Relaxed structures from a DFT study of these cases:
- tetrakis(tert-butoxo)hafnium adsorbed on a full inhibitor layer of aniline (bound by aniline → C6H6N* + ½ H2; 1.9 per nm²) on bare Ru(0001)
- the reaction Hf(OtBu)4 → Hf(OtBu)3* + OtBu* (Hf(OtBu)4 = tetrakis(tert-butoxo)hafnium) at a full inhibitor layer of aniline (bound by aniline → C6H6N* + ½ H2; 1.9 per nm²) on bare Ru(0001)
- the reaction [C6H5N]H* + Hf(OtBu)4 → [C6H5N]Hf(OtBu)3* + tBuOH (Hf(OtBu)4 = tetrakis(tert-butoxo)hafnium) at a full inhibitor layer of aniline (bound by aniline → C6H6N* + ½ H2; 1.9 per nm²) on bare Ru(0001)
- the reaction Hf(OtBu)4 → C16H35HfO4* + H* (by C-H scission; Hf(OtBu)4 = tetrakis(tert-butoxo)hafnium) at a full inhibitor layer of aniline (bound by aniline → C6H6N* + ½ H2; 1.9 per nm²) on bare Ru(0001)
- tetrakis(tert-butoxo)hafnium adsorbed on a full inhibitor layer of aniline (bound by aniline → C6H6N* + ½ H2; 1.9 per nm²), less one molecule per cell, on bare Ru(0001)
- the reaction Hf(OtBu)4 → Hf(OtBu)3* + OtBu* (Hf(OtBu)4 = tetrakis(tert-butoxo)hafnium) at a full inhibitor layer of aniline (bound by aniline → C6H6N* + ½ H2; 1.9 per nm²), less one molecule per cell, on bare Ru(0001)

They can include metastable forms and reference structures, such as a clean host or a free molecule. Learned potentials proposed many of the starting structures, and made any amorphous part.

A slab (C34H54HfN3O4Ru100), relaxed in r2SCAN+rVV10 with the first 50 atoms held:
196
Lattice="13.485 0 0 -6.7425 11.6784 0 0 0 30" pbc="T T F"
Ru 0 1.557 6
Ru 2.697 1.557 6
Ru 5.394 1.557 6
Ru 8.091 1.557 6
Ru 10.788 1.557 6
Ru -1.349 3.893 6
Ru 1.348 3.893 6
Ru 4.045 3.893 6
Ru 6.742 3.893 6
Ru 9.439 3.893 6
Ru -2.697 6.229 6
Ru 0 6.229 6
Ru 2.697 6.229 6
Ru 5.394 6.229 6
Ru 8.091 6.229 6
Ru -4.046 8.564 6
Ru -1.349 8.564 6
Ru 1.348 8.564 6
Ru 4.045 8.564 6
Ru 6.742 8.564 6
Ru -5.394 10.9 6
Ru -2.697 10.9 6
Ru 0 10.9 6
Ru 2.697 10.9 6
Ru 5.394 10.9 6
Ru 1.348 0.779 8.126
Ru 4.045 0.779 8.126
Ru 6.742 0.779 8.126
Ru 9.439 0.779 8.126
Ru 12.136 0.779 8.126
Ru 0 3.114 8.126
Ru 2.697 3.114 8.126
Ru 5.394 3.114 8.126
Ru 8.091 3.114 8.126
Ru 10.788 3.114 8.126
Ru -1.349 5.45 8.126
Ru 1.348 5.45 8.126
Ru 4.045 5.45 8.126
Ru 6.742 5.45 8.126
Ru 9.439 5.45 8.126
Ru -2.697 7.786 8.126
Ru 0 7.786 8.126
Ru 2.697 7.786 8.126
Ru 5.394 7.786 8.126
Ru 8.091 7.786 8.126
Ru -4.046 10.121 8.126
Ru -1.349 10.121 8.126
Ru 1.348 10.121 8.126
Ru 4.045 10.121 8.126
Ru 6.742 10.121 8.126
Ru 2.684 1.565 10.236
Ru -1.344 3.894 10.226
Ru 1.345 3.9 10.249
Ru 4.055 3.895 10.25
Ru 6.748 3.882 10.249
Ru 5.401 6.226 10.224
Ru -1.352 8.556 10.233
Ru 4.05 8.558 10.248
Ru 6.748 8.557 10.249
Ru -2.7 10.903 10.218
Ru 8.105 1.546 10.256
Ru 10.788 1.548 10.25
Ru -0.006 1.554 10.258
Ru 5.398 1.551 10.255
Ru 9.444 3.894 10.251
Ru -2.704 6.234 10.255
Ru 0.001 6.22 10.253
Ru 2.702 6.23 10.257
Ru 8.085 6.232 10.271
Ru -4.046 8.563 10.262
Ru 1.348 8.565 10.265
Ru -5.39 10.904 10.256
Ru 0.003 10.909 10.26
Ru 2.7 10.914 10.262
Ru 5.398 10.9 10.261
Ru 12.171 0.736 12.293
Ru 1.333 0.775 12.307
Ru 4.018 0.836 12.299
Ru 6.745 0.799 12.343
Ru 0.035 3.096 12.325
Ru 2.7 3.126 12.267
Ru 5.411 3.115 12.29
Ru 8.125 3.093 12.271
Ru 10.795 3.119 12.318
Ru 4.059 5.44 12.319
Ru 6.793 5.381 12.346
Ru -1.369 5.51 12.344
Ru 1.38 5.463 12.343
Ru 9.461 5.461 12.289
Ru -2.684 7.798 12.283
Ru 0.019 7.806 12.297
Ru 2.674 7.811 12.302
Ru 5.407 7.801 12.312
Ru -4.059 10.125 12.324
Ru -1.344 10.112 12.301
Ru 1.369 10.101 12.312
Ru 4.071 10.13 12.295
Ru 6.727 10.153 12.282
Ru 9.446 0.724 12.385
Ru 8.109 7.784 12.356
H 1.333 8.516 13.432
C 2.799 0.081 14.385
C 5.291 0.096 14.405
C 4.036 0.814 14.431
N 6.457 0.805 14.438
C -1.207 2.712 14.434
C 5.653 4.698 14.414
C 0.1 4.826 14.441
C -2.385 4.875 14.398
C 4.36 6.79 14.443
C 6.853 6.88 14.445
C 5.573 7.563 14.439
C -2.729 9.629 14.438
H 3.667 9.657 14.411
C -1.471 10.32 14.441
C 0.061 3.375 14.455
C 11.039 3.436 14.453
N 1.308 5.438 14.499
C 4.379 5.364 14.473
C 6.882 5.434 14.496
C -1.141 5.575 14.472
N 7.978 7.647 14.497
C -3.971 10.328 14.482
C 9.51 0.646 14.557
H 1.882 0.615 14.652
H 10.475 1.116 14.714
H 12.271 1.666 14.736
H 5.695 3.636 14.675
H 10.195 5.414 14.684
H 1.174 6.423 14.734
H 3.441 7.288 14.747
H -2.726 8.578 14.725
H 7.201 0.186 14.763
H 8.754 1.385 14.849
H 4.049 1.822 14.835
H 3.502 4.845 14.843
H -1.094 6.594 14.845
H 8.772 7.069 14.77
H -4.855 9.811 14.837
H -0.589 9.804 14.8
H 0.922 2.878 14.891
H 10.171 2.988 14.92
H 7.772 4.946 14.883
H 5.581 8.552 14.878
H 4.864 10.707 15.238
C 3.894 10.215 15.341
C 2.783 11.208 15.601
O 1.548 10.468 15.677
H 3.944 9.471 16.142
H -2.733 6.901 16.281
C 9.763 0.208 16.965
H 10.719 0.736 16.973
H -0.625 5.646 16.957
O -0.568 8.31 16.961
H 5.165 1.212 17.121
H 8.97 0.932 17.16
H 6.814 1.823 17.221
H 4.067 7.322 17.224
H -3.207 8.37 17.152
C -2.761 7.38 17.261
Hf 0.764 9.698 17.319
C 5.914 1.618 17.804
C -1.353 7.489 17.836
H 3.048 11.155 17.78
C -0.691 6.118 17.937
H 2.756 6.327 17.872
H -3.4 6.779 17.912
C 3.607 6.955 18.144
H 5.539 2.559 18.214
H 0.319 6.223 18.336
O 2.169 8.851 18.305
O -0.047 11.103 18.335
H 4.765 9.423 18.389
H -1.26 5.462 18.599
H 4.341 6.339 18.668
C 6.203 0.618 18.919
C 3.154 8.121 19.017
H -2.563 11.545 18.989
C -1.418 8.14 19.217
H -1.882 9.125 19.152
H 8.184 1.379 19.338
C 4.324 9.054 19.317
H -0.414 8.255 19.639
C 4.92 0.283 19.675
C 7.263 1.153 19.877
H -1.999 7.526 19.907
H 5.099 8.531 19.88
H 3.985 9.909 19.905
H 4.499 1.18 20.134
H 1.696 6.948 20.103
C 2.53 7.619 20.316
H 6.917 2.065 20.368
H -1.621 11.231 20.46
H 7.485 0.408 20.643
H 3.265 7.075 20.913
H 2.159 8.461 20.903

A slab (C34H54HfN3O4Ru100), relaxed in r2SCAN+rVV10 with the first 50 atoms held:
196
Lattice="13.485 0 0 -6.7425 11.6784 0 0 0 30" pbc="T T F"
Ru 0 1.557 6
Ru 2.697 1.557 6
Ru 5.394 1.557 6
Ru 8.091 1.557 6
Ru 10.788 1.557 6
Ru -1.349 3.893 6
Ru 1.348 3.893 6
Ru 4.045 3.893 6
Ru 6.742 3.893 6
Ru 9.439 3.893 6
Ru -2.697 6.229 6
Ru 0 6.229 6
Ru 2.697 6.229 6
Ru 5.394 6.229 6
Ru 8.091 6.229 6
Ru -4.046 8.564 6
Ru -1.349 8.564 6
Ru 1.348 8.564 6
Ru 4.045 8.564 6
Ru 6.742 8.564 6
Ru -5.394 10.9 6
Ru -2.697 10.9 6
Ru 0 10.9 6
Ru 2.697 10.9 6
Ru 5.394 10.9 6
Ru 1.348 0.779 8.126
Ru 4.045 0.779 8.126
Ru 6.742 0.779 8.126
Ru 9.439 0.779 8.126
Ru 12.136 0.779 8.126
Ru 0 3.114 8.126
Ru 2.697 3.114 8.126
Ru 5.394 3.114 8.126
Ru 8.091 3.114 8.126
Ru 10.788 3.114 8.126
Ru -1.349 5.45 8.126
Ru 1.348 5.45 8.126
Ru 4.045 5.45 8.126
Ru 6.742 5.45 8.126
Ru 9.439 5.45 8.126
Ru -2.697 7.786 8.126
Ru 0 7.786 8.126
Ru 2.697 7.786 8.126
Ru 5.394 7.786 8.126
Ru 8.091 7.786 8.126
Ru -4.046 10.121 8.126
Ru -1.349 10.121 8.126
Ru 1.348 10.121 8.126
Ru 4.045 10.121 8.126
Ru 6.742 10.121 8.126
Ru 2.689 1.563 10.235
Ru -1.348 3.893 10.225
Ru 1.347 3.902 10.249
Ru 6.745 3.879 10.249
Ru 9.439 3.899 10.246
Ru 5.397 6.23 10.219
Ru -1.345 8.555 10.238
Ru 4.04 8.566 10.243
Ru 6.748 8.563 10.25
Ru -2.694 10.901 10.222
Ru 5.414 1.541 10.277
Ru -0.004 1.553 10.253
Ru 8.094 1.552 10.252
Ru 10.797 1.554 10.253
Ru 4.055 3.887 10.251
Ru -2.705 6.232 10.261
Ru 0.005 6.218 10.265
Ru 2.695 6.233 10.257
Ru 8.086 6.235 10.272
Ru -4.044 8.562 10.265
Ru 1.349 8.568 10.257
Ru -5.392 10.902 10.253
Ru 0.005 10.916 10.267
Ru 2.697 10.911 10.262
Ru 5.399 10.899 10.258
Ru 12.151 0.722 12.308
Ru 1.343 0.773 12.297
Ru 4.02 0.825 12.3
Ru 9.444 0.753 12.3
Ru 0.036 3.085 12.325
Ru 2.7 3.116 12.269
Ru 5.41 3.109 12.306
Ru 8.116 3.09 12.275
Ru 10.779 3.102 12.328
Ru 4.048 5.436 12.297
Ru 6.777 5.399 12.324
Ru -1.362 5.495 12.332
Ru 9.445 5.451 12.294
Ru -2.676 7.792 12.293
Ru 0.036 7.808 12.278
Ru 2.665 7.84 12.298
Ru 5.391 7.817 12.312
Ru -4.058 10.127 12.32
Ru -1.317 10.093 12.326
Ru 1.396 10.109 12.303
Ru 4.038 10.159 12.299
Ru 6.717 10.153 12.286
Ru 1.367 5.475 12.359
Ru 8.107 7.782 12.359
Ru 6.797 0.81 12.465
C 5.342 0.104 14.393
C 4.047 0.757 14.426
C -1.134 2.564 14.41
C -2.462 4.628 14.423
C 5.54 4.756 14.381
C 4.288 5.455 14.429
C 4.308 6.883 14.39
C 6.797 6.911 14.443
C 5.535 7.63 14.441
C -2.582 9.577 14.404
C -1.352 10.323 14.441
C -3.899 11.65 14.405
N 6.493 0.849 14.503
C 11.059 3.195 14.465
C 0.083 3.318 14.457
C 0.026 4.768 14.452
C -1.267 5.421 14.484
N 1.199 5.455 14.506
C 6.786 5.463 14.468
N 7.95 7.636 14.502
C -3.864 10.223 14.469
H 1.908 0.466 14.685
H 12.409 1.512 14.68
H 5.544 3.701 14.673
H 10.084 5.114 14.692
H 1.014 6.433 14.736
H 3.386 7.388 14.669
H -2.545 8.526 14.7
H 4.024 1.757 14.839
H 3.391 4.977 14.801
H 8.722 7.021 14.764
H -4.714 9.663 14.843
H 10.224 2.659 14.907
H 0.978 2.872 14.879
H 7.652 4.947 14.867
H -1.314 6.426 14.895
H 5.545 8.624 14.875
H -0.458 9.883 14.87
H 2.046 11.363 14.946
H 3.2 9.332 15.138
H 4.504 11.432 15.116
O 1.957 11.508 15.911
H 3.191 3.359 15.993
C 3.062 9.405 16.223
C 4.359 11.543 16.197
H 11.064 0.926 16.448
Hf 6.957 1.25 16.511
H 2.11 8.936 16.479
H 9.165 4.977 16.566
C 3.067 10.868 16.619
H 3.871 8.863 16.718
H 5.214 11.088 16.704
H 2.926 1.86 16.908
H 4.982 5.059 16.881
H -0.557 8.912 16.872
H -2.65 10.301 16.862
O 8.477 2.407 17.026
O 5.516 2.485 16.992
C 3.153 2.925 16.995
H 10.951 3.345 17.124
H 7.547 4.837 17.275
H 2.339 3.413 17.535
C 8.613 4.76 17.483
O -0.363 11.443 17.607
C 4.483 3.122 17.724
C 4.797 4.612 17.858
C -2.539 10.481 17.932
C 8.957 3.353 17.969
C -0.493 9.067 17.951
C 10.474 3.217 18.097
C 2.82 11.052 18.103
H 8.885 5.515 18.225
H -2.976 11.453 18.157
H 9.508 0.434 18.347
H 3.96 5.137 18.323
H 0.55 8.978 18.254
C -1.062 10.44 18.319
H -1.058 8.275 18.447
H 1.889 10.58 18.406
H 10.748 2.237 18.491
H 5.68 4.762 18.481
H -3.102 9.714 18.47
H 3.646 10.608 18.66
H 10.869 3.979 18.775
H 4.099 1.458 19.058
C 4.376 2.509 19.12
H 7.218 3.23 19.236
C 8.295 3.093 19.321
H 8.489 2.069 19.651
H 5.325 2.582 19.65
H 3.615 3.03 19.705
C -0.881 10.693 19.815
H 5.481 0 20.083
H 8.672 3.778 20.084
H 0.178 10.652 20.078
H -1.41 9.941 20.404

A slab (C30H44HfN3O3Ru100), relaxed in r2SCAN+rVV10 with the first 50 atoms held:
181
Lattice="13.485 0 0 -6.7425 11.6784 0 0 0 30" pbc="T T F"
Ru 0 1.557 6
Ru 2.697 1.557 6
Ru 5.394 1.557 6
Ru 8.091 1.557 6
Ru 10.788 1.557 6
Ru -1.349 3.893 6
Ru 1.348 3.893 6
Ru 4.045 3.893 6
Ru 6.742 3.893 6
Ru 9.439 3.893 6
Ru -2.697 6.229 6
Ru 0 6.229 6
Ru 2.697 6.229 6
Ru 5.394 6.229 6
Ru 8.091 6.229 6
Ru -4.046 8.564 6
Ru -1.349 8.564 6
Ru 1.348 8.564 6
Ru 4.045 8.564 6
Ru 6.742 8.564 6
Ru -5.394 10.9 6
Ru -2.697 10.9 6
Ru 0 10.9 6
Ru 2.697 10.9 6
Ru 5.394 10.9 6
Ru 1.348 0.779 8.126
Ru 4.045 0.779 8.126
Ru 6.742 0.779 8.126
Ru 9.439 0.779 8.126
Ru 12.136 0.779 8.126
Ru 0 3.114 8.126
Ru 2.697 3.114 8.126
Ru 5.394 3.114 8.126
Ru 8.091 3.114 8.126
Ru 10.788 3.114 8.126
Ru -1.349 5.45 8.126
Ru 1.348 5.45 8.126
Ru 4.045 5.45 8.126
Ru 6.742 5.45 8.126
Ru 9.439 5.45 8.126
Ru -2.697 7.786 8.126
Ru 0 7.786 8.126
Ru 2.697 7.786 8.126
Ru 5.394 7.786 8.126
Ru 8.091 7.786 8.126
Ru -4.046 10.121 8.126
Ru -1.349 10.121 8.126
Ru 1.348 10.121 8.126
Ru 4.045 10.121 8.126
Ru 6.742 10.121 8.126
Ru 2.689 1.563 10.235
Ru 8.1 1.557 10.249
Ru -1.349 3.89 10.227
Ru 1.348 3.902 10.248
Ru 6.745 3.88 10.245
Ru 9.437 3.901 10.242
Ru 5.394 6.229 10.221
Ru -1.346 8.556 10.239
Ru 4.039 8.567 10.245
Ru 6.746 8.564 10.249
Ru -2.695 10.9 10.223
Ru 5.409 1.543 10.272
Ru -0.004 1.553 10.253
Ru 10.797 1.556 10.259
Ru 4.054 3.891 10.252
Ru -2.705 6.233 10.26
Ru 0.007 6.219 10.265
Ru 2.697 6.233 10.262
Ru 8.085 6.235 10.274
Ru -4.043 8.563 10.267
Ru 1.351 8.568 10.26
Ru -5.389 10.901 10.255
Ru 0.004 10.912 10.266
Ru 2.7 10.911 10.258
Ru 5.398 10.9 10.257
Ru 12.151 0.724 12.31
Ru 1.347 0.771 12.295
Ru 4.019 0.828 12.309
Ru 9.449 0.762 12.301
Ru 0.039 3.076 12.331
Ru 2.702 3.119 12.269
Ru 5.413 3.109 12.298
Ru 8.116 3.094 12.274
Ru 10.774 3.107 12.345
Ru 4.046 5.434 12.321
Ru 6.773 5.403 12.321
Ru 9.442 5.449 12.292
Ru -1.358 5.486 12.318
Ru -2.678 7.782 12.295
Ru 0.03 7.805 12.279
Ru 2.666 7.838 12.302
Ru 5.388 7.82 12.309
Ru -4.055 10.125 12.327
Ru -1.317 10.093 12.326
Ru 1.394 10.104 12.299
Ru 4.042 10.16 12.297
Ru 6.718 10.154 12.286
Ru 6.79 0.807 12.405
Ru 1.36 5.475 12.362
Ru 8.102 7.786 12.355
C 2.853 0.008 14.417
C 5.351 0.092 14.388
C 4.07 0.775 14.44
N 6.513 0.807 14.448
C -1.054 2.482 14.425
C -2.479 4.486 14.429
C 0.006 4.736 14.447
C 5.522 4.783 14.421
C 4.276 6.895 14.404
C 6.768 6.94 14.437
C 5.502 7.65 14.44
C -2.613 9.589 14.426
C -1.368 10.313 14.446
C 11.116 3.063 14.477
C 0.126 3.289 14.465
C -1.314 5.337 14.467
N 1.154 5.466 14.502
C 4.265 5.466 14.473
C 6.767 5.492 14.466
N 7.921 7.668 14.491
C -3.879 10.258 14.486
H 1.925 0.515 14.694
H 12.522 1.431 14.702
H 5.548 3.724 14.691
H 10.049 4.917 14.724
H 0.933 6.438 14.725
H 3.356 7.413 14.673
H -2.592 8.538 14.721
H 4.061 1.782 14.845
H 3.374 4.975 14.847
H 8.693 7.054 14.752
H 10.314 2.482 14.915
H 1.051 2.889 14.87
H 7.63 4.971 14.863
H -1.404 6.33 14.899
H 5.501 8.648 14.865
H -4.743 9.714 14.851
H -0.483 9.855 14.876
H 2.687 9.536 15.205
H 4.745 10.99 15.296
Hf 7.63 1.269 16.094
O 9.23 0.223 16.306
C 2.663 9.525 16.3
O 8.153 3.152 16.416
C 4.689 11.002 16.39
H 9.038 5.693 16.538
H 1.622 9.418 16.619
H 11.819 0.282 16.746
H 3.227 8.663 16.664
H 5.323 10.204 16.784
C 3.243 10.827 16.838
H 10.729 3.911 16.952
H -2.238 10.631 16.952
H 3.853 1.332 17.226
H 7.411 5.577 17.23
C 8.462 5.334 17.393
O 6.419 0.734 17.46
C 8.65 3.833 17.577
H 10.277 2.424 17.794
C 10.13 3.507 17.767
H -0.973 9.919 17.971
C -1.815 10.616 17.957
C 4.247 1.331 18.244
H 8.812 5.87 18.278
C 5.394 0.333 18.358
C 3.136 10.875 18.36
H 4.594 2.338 18.486
H 6.797 3.519 18.648
H -2.578 10.254 18.648
H 10.278 0.139 18.74
H 10.496 3.931 18.705
H 2.088 10.797 18.659
C 7.867 3.369 18.804
H 3.691 10.053 18.818
H 3.437 1.07 18.928
H 8.042 2.308 18.991
H 8.174 3.926 19.692
C 5.959 0.321 19.775
H 0.072 11.324 19.836
H 6.281 1.319 20.07
H -1.542 11.659 20.482

A slab (C28H48HfN2O4Ru100), relaxed in r2SCAN+rVV10 with the first 50 atoms held:
183
Lattice="13.485 0 0 -6.7425 11.6784 0 0 0 30" pbc="T T F"
Ru 0 1.557 6
Ru 2.697 1.557 6
Ru 5.394 1.557 6
Ru 8.091 1.557 6
Ru 10.788 1.557 6
Ru -1.349 3.893 6
Ru 1.348 3.893 6
Ru 4.045 3.893 6
Ru 6.742 3.893 6
Ru 9.439 3.893 6
Ru -2.697 6.229 6
Ru 0 6.229 6
Ru 2.697 6.229 6
Ru 5.394 6.229 6
Ru 8.091 6.229 6
Ru -4.046 8.564 6
Ru -1.349 8.564 6
Ru 1.348 8.564 6
Ru 4.045 8.564 6
Ru 6.742 8.564 6
Ru -5.394 10.9 6
Ru -2.697 10.9 6
Ru 0 10.9 6
Ru 2.697 10.9 6
Ru 5.394 10.9 6
Ru 1.348 0.779 8.126
Ru 4.045 0.779 8.126
Ru 6.742 0.779 8.126
Ru 9.439 0.779 8.126
Ru 12.136 0.779 8.126
Ru 0 3.114 8.126
Ru 2.697 3.114 8.126
Ru 5.394 3.114 8.126
Ru 8.091 3.114 8.126
Ru 10.788 3.114 8.126
Ru -1.349 5.45 8.126
Ru 1.348 5.45 8.126
Ru 4.045 5.45 8.126
Ru 6.742 5.45 8.126
Ru 9.439 5.45 8.126
Ru -2.697 7.786 8.126
Ru 0 7.786 8.126
Ru 2.697 7.786 8.126
Ru 5.394 7.786 8.126
Ru 8.091 7.786 8.126
Ru -4.046 10.121 8.126
Ru -1.349 10.121 8.126
Ru 1.348 10.121 8.126
Ru 4.045 10.121 8.126
Ru 6.742 10.121 8.126
Ru -1.346 3.892 10.245
Ru 1.35 3.9 10.227
Ru 4.053 3.891 10.246
Ru 6.744 3.878 10.242
Ru 5.392 6.229 10.225
Ru -1.349 8.554 10.245
Ru 1.349 8.564 10.25
Ru 4.04 8.558 10.249
Ru -2.696 10.899 10.222
Ru 2.69 10.905 10.245
Ru 5.397 1.549 10.256
Ru 8.098 1.549 10.263
Ru -0.015 1.562 10.275
Ru 2.684 1.563 10.255
Ru 10.808 1.552 10.263
Ru 9.443 3.896 10.252
Ru -2.695 6.228 10.264
Ru 0.005 6.221 10.251
Ru 2.7 6.239 10.256
Ru 8.088 6.233 10.26
Ru -4.044 8.556 10.261
Ru 6.743 8.561 10.26
Ru -5.396 10.903 10.257
Ru -0.004 10.902 10.262
Ru 5.398 10.917 10.267
Ru 1.337 0.825 12.307
Ru 4.027 0.824 12.305
Ru 9.441 0.788 12.281
Ru 0.016 3.134 12.323
Ru 2.65 3.138 12.276
Ru 5.397 3.113 12.296
Ru 8.15 3.097 12.279
Ru 10.79 3.138 12.309
Ru -1.344 5.439 12.313
Ru 1.323 5.433 12.298
Ru 4.029 5.432 12.335
Ru 6.782 5.387 12.32
Ru 9.489 5.429 12.289
Ru -2.669 7.74 12.297
Ru 0.036 7.756 12.286
Ru 2.647 7.807 12.298
Ru 5.398 7.794 12.31
Ru -4.047 10.126 12.308
Ru -1.318 10.078 12.335
Ru 1.371 10.092 12.279
Ru 4.022 10.134 12.296
Ru 6.75 10.133 12.29
Ru 6.775 0.795 12.351
Ru 12.143 0.803 12.42
Ru 8.115 7.775 12.361
H 4.379 9.862 14.15
C 2.962 0.032 14.376
C 5.461 0.043 14.434
C 4.199 0.758 14.426
C 5.573 4.686 14.4
C 4.345 6.811 14.426
C 6.844 6.831 14.431
C 5.58 7.543 14.425
C -2.555 9.581 14.418
C -3.808 10.278 14.447
H 6.771 10.272 14.447
N 6.606 0.78 14.485
C 4.316 5.384 14.479
C 6.824 5.388 14.468
N 7.989 7.572 14.489
C -1.299 10.27 14.482
O 12.105 0.877 14.574
H 2.062 0.585 14.658
H 5.596 3.624 14.667
H 8.773 6.969 14.739
H -0.707 7.13 14.664
H 3.454 7.354 14.727
H -2.571 8.526 14.688
H 3.19 11.156 14.711
H 7.39 0.197 14.778
H 4.208 1.762 14.834
H 7.698 4.863 14.827
H -4.665 9.752 14.849
H 3.453 4.876 14.894
H 1.609 6.548 14.935
H 5.601 8.507 14.906
H -0.428 9.762 14.884
H 8.777 2.837 14.975
C 4.053 10.546 14.979
Hf -0.653 2.913 15.169
C 5.213 11.421 15.436
H 9.733 5.19 15.505
C 6.527 10.662 15.456
O -0.012 4.699 15.679
H -1.951 6.442 15.703
C -0.966 6.904 15.708
H 3.746 9.836 15.754
H -6.167 11.344 15.75
C 1.451 6.563 16.019
C 8.8 2.626 16.052
O 11.135 3.123 16.063
H 6.518 9.806 16.135
H 8.966 1.553 16.161
O 0.69 1.944 16.243
H 3.186 2.803 16.349
C 0.077 5.965 16.298
H -1.007 7.84 16.271
H 1.5 7.602 16.357
H 7.824 2.862 16.482
H 2.25 6.004 16.508
C 9.641 4.92 16.563
C 9.92 3.427 16.713
C 11.609 0.174 16.863
H 2.807 0.386 16.893
H 10.623 0.629 16.885
H 8.64 5.174 16.919
H 2.091 4.044 16.962
H -3.12 5.503 17.132
H 12.334 0.887 17.243
C 2.56 3.091 17.197
C 1.485 2.033 17.421
H 4.863 10.975 17.514
C 2.139 0.68 17.703
C -0.14 5.836 17.807
H -5.362 11.584 17.831
H -1.091 5.342 18.013
H 3.199 3.207 18.076
C 10.03 3.088 18.2
H 0.66 5.256 18.265
H -0.154 6.823 18.274
H 10.192 2.022 18.356
H -0.04 3.25 18.361
H 2.725 0.736 18.623
C 0.596 2.404 18.611
H 10.868 3.629 18.645
H 9.115 3.378 18.722
H -0.044 1.565 18.891
H 1.202 2.667 19.481
